Crystal record: ScZrTi2Bi2 (I4mm)

ScZrTi2Bi2 was derived from ScHfTi2Sb2 (I4mm; itself a constructed crystal) by replacing Hf by Zr, then replacing Sb by Bi.

How was it computed?
The geometry is from r2SCAN (our DFT code, 500 eV cutoff) under symmetry constraints. Values from the hybrid HSE06 (our DFT code), PBEsol (our DFT code) and the machine-learned potential MACE-MPA-0 follow a separate relaxation.

Computing times, on virtual CPUs of a shared AMD EPYC server
Method | k-points | One run
r2SCAN (our DFT code) | 10×10×10 | 93 s on 1 CPU
r2SCAN (VASP) | 10×10×10 | not given
PBEsol (our DFT code) | 10×10×10 | 59 s on 1 CPU
LAK (VASP) | 10×10×10 | not given
TM (VASP) | 10×10×10 | not given
HSE06 (our DFT code) | 8×8×8 | 61 s on 8 CPUs
MACE-MPA-0 | n/a | under 1 s on 1 CPU
PBEsol+DMFT (w2dynamics) | 8×8×8 | not given
One run is the wall time to compute the 6-atom cell from scratch, at fixed geometry with those k-points, plus any analysis of its bands, orbitals and charges, which differs between methods. DMFT's k-points and times are for primitive cells, which can have fewer atoms, and one run covers its bands and all the iterations of its loop.

HSE06 tends to make a metal's bands too wide and its moments too large, so a GGA is often nearer to measurement. The density of states is a broadened average over interpolated bands, and can be 20% or more from the value at the Fermi level itself.

Where are the atoms?
data_ScZrTi2Bi2
_symmetry_space_group_name_H-M 'I4mm'
_symmetry_Int_Tables_number 107
_cell_length_a 4.068
_cell_length_b 4.068
_cell_length_c 15.877
_cell_angle_alpha 90
_cell_angle_beta 90
_cell_angle_gamma 90
loop_
_atom_site_label
_atom_site_fract_x
_atom_site_fract_y
_atom_site_fract_z
Sc1 0 0 0.0001
Ti1 0 0.5 0.1781
Bi1 0 0 0.5452
Bi2 0 0 0.8099
Zr1 0 0 0.3542

What does the calculation predict?
Property | r2SCAN | HSE06 | PBEsol | MACE-MPA-0
Formation energy (eV/atom) | −0.433 | −0.447 | −0.414 | −0.346
Volume per atom (Å³) | 21.89 | 21.62 | 21.25 | 22.06
Bulk modulus (GPa) | n/a | 103 | 101 | 87
Density of states at E_F (states/eV per atom) | 0.78 | 0.55 | 0.82 | n/a
Shear modulus (GPa) | n/a | 54 | 46 | 36
Debye temperature from elasticity (K) | n/a | 303 | 281 | 250

It has no band gap in r2SCAN, and the states at the Fermi level are mainly Ti d. It has none in HSE06 either. Dynamical mean-field theory (PBEsol+DMFT in w2dynamics; U = 3.7 eV and J = 0.57 eV on Ti d) describes the paramagnet at 600 K. Such results depend on U and J. The paramagnet is a Fermi liquid. It has a mass enhancement of 1.3 and no large unscreened d moment.

What is known of its stability?
At 0 K, r2SCAN finds no imaginary vibration at the zone centre, though MACE-MPA-0 finds a vibration that is very soft or unstable.